Relaxed surfaces of V3O7 (C2/c)

Miller indices refer to the conventional cell with roughly a = 22.5 Å, b = 3.7 Å, c = 18.7 Å, beta = 95.2°. A slab's termination, or an adsorbate's site, needn't be the most stable one. Unless it was free, the lattice is the bulk crystal's, which may come from another functional.

A (100) slab (84 O and 36 V atoms, net moment 12 μB), relaxed in r2SCAN+U with the first 44 atoms held:
120
Lattice="7.3088 0 0 0 18.2939 0 0 0 23.9475" pbc="T T F"
O 0.909 7.57 6.034
O 4.562 7.565 6.037
O 2.741 16.716 6.035
O 6.396 16.713 6.036
O 0.927 0.358 6.168
O 4.584 0.358 6.167
O 2.725 9.506 6.166
O 6.375 9.506 6.167
O 2.72 5.66 6.305
O 6.381 5.66 6.304
O 0.929 14.807 6.306
O 4.58 14.808 6.308
V 2.957 7.63 6.453
V 6.613 7.631 6.452
V 0.692 16.777 6.453
V 4.346 16.778 6.453
O 2.736 2.315 6.793
O 6.391 2.316 6.792
O 0.914 11.462 6.793
O 4.569 11.463 6.793
O 0.903 3.776 6.931
O 4.557 3.777 6.919
O 2.748 12.922 6.925
O 6.403 12.925 6.927
V 0.914 1.785 7.103
V 4.569 1.786 7.099
V 2.737 10.932 7.101
V 6.391 10.933 7.101
V 2.724 4.241 7.181
V 6.377 4.241 7.18
V 0.929 13.387 7.181
V 4.583 13.387 7.181
O 2.803 7.71 8.316
O 6.463 7.712 8.315
O 0.846 16.857 8.317
O 4.498 16.861 8.317
O 0.911 1.338 8.628
O 4.566 1.345 8.625
O 2.74 10.485 8.626
O 6.393 10.488 8.626
O 2.733 4.612 8.784
O 6.375 4.611 8.784
O 0.927 13.757 8.785
O 4.577 13.755 8.785
V 2.756 8.119 9.969
V 6.412 8.111 9.971
V 0.868 17.253 9.971
V 4.555 17.255 9.972
O 0.931 8.681 10.131
O 4.584 8.677 10.132
O 2.701 17.831 10.088
O 6.356 17.789 10.089
O 6.393 2.526 10.725
O 2.749 2.582 10.735
O 0.938 4.602 10.737
V 2.96 4.59 10.718
O 4.593 4.619 10.744
V 6.613 4.55 10.725
O 2.765 6.658 10.714
O 6.428 6.651 10.71
O 0.903 11.665 10.742
O 4.566 11.665 10.743
V 0.713 13.741 10.723
O 2.734 13.716 10.734
V 4.368 13.74 10.724
O 6.389 13.726 10.73
O 0.892 15.785 10.719
O 4.527 15.786 10.719
O 0.827 0.446 11.313
O 4.577 0.451 11.311
V 2.698 1.045 11.324
O 2.75 9.638 11.315
O 6.404 9.633 11.319
V 6.359 1.041 11.461
V 0.92 10.196 11.469
V 4.577 10.195 11.47
O 6.43 4.536 12.682
O 2.779 4.558 12.699
O 0.966 13.727 12.669
O 4.626 13.729 12.67
O 0.972 7.781 12.831
O 4.623 7.779 12.832
O 6.445 16.951 12.85
O 2.797 16.992 12.877
O 6.324 1.448 13.116
O 0.875 10.581 13.131
O 4.528 10.578 13.132
O 2.619 1.471 13.227
V 2.803 4.894 14.299
V 6.458 4.902 14.284
V 0.992 14.079 14.273
V 4.646 14.08 14.275
V 0.981 7.355 14.359
V 4.638 7.354 14.36
V 2.815 16.549 14.395
V 6.47 16.531 14.378
O 6.47 14.545 14.545
O 2.814 14.557 14.527
O 0.982 5.356 14.56
O 4.622 5.356 14.562
O 2.806 6.816 14.667
O 6.46 6.825 14.667
O 0.998 16.014 14.697
O 4.629 16.013 14.703
V 2.553 1.541 14.869
V 6.21 1.529 14.968
V 0.75 10.671 14.99
V 4.402 10.669 14.99
O 0.997 12.647 15.125
O 4.636 12.648 15.124
O 2.811 3.425 15.161
O 6.466 3.489 15.163
O 0.951 1.591 15.326
O 0.992 8.793 15.274
O 4.641 8.792 15.275
O 2.817 18.046 15.29
O 6.471 17.957 15.305
O 4.6 1.597 15.351
O 2.801 10.733 15.421
O 6.455 10.737 15.416
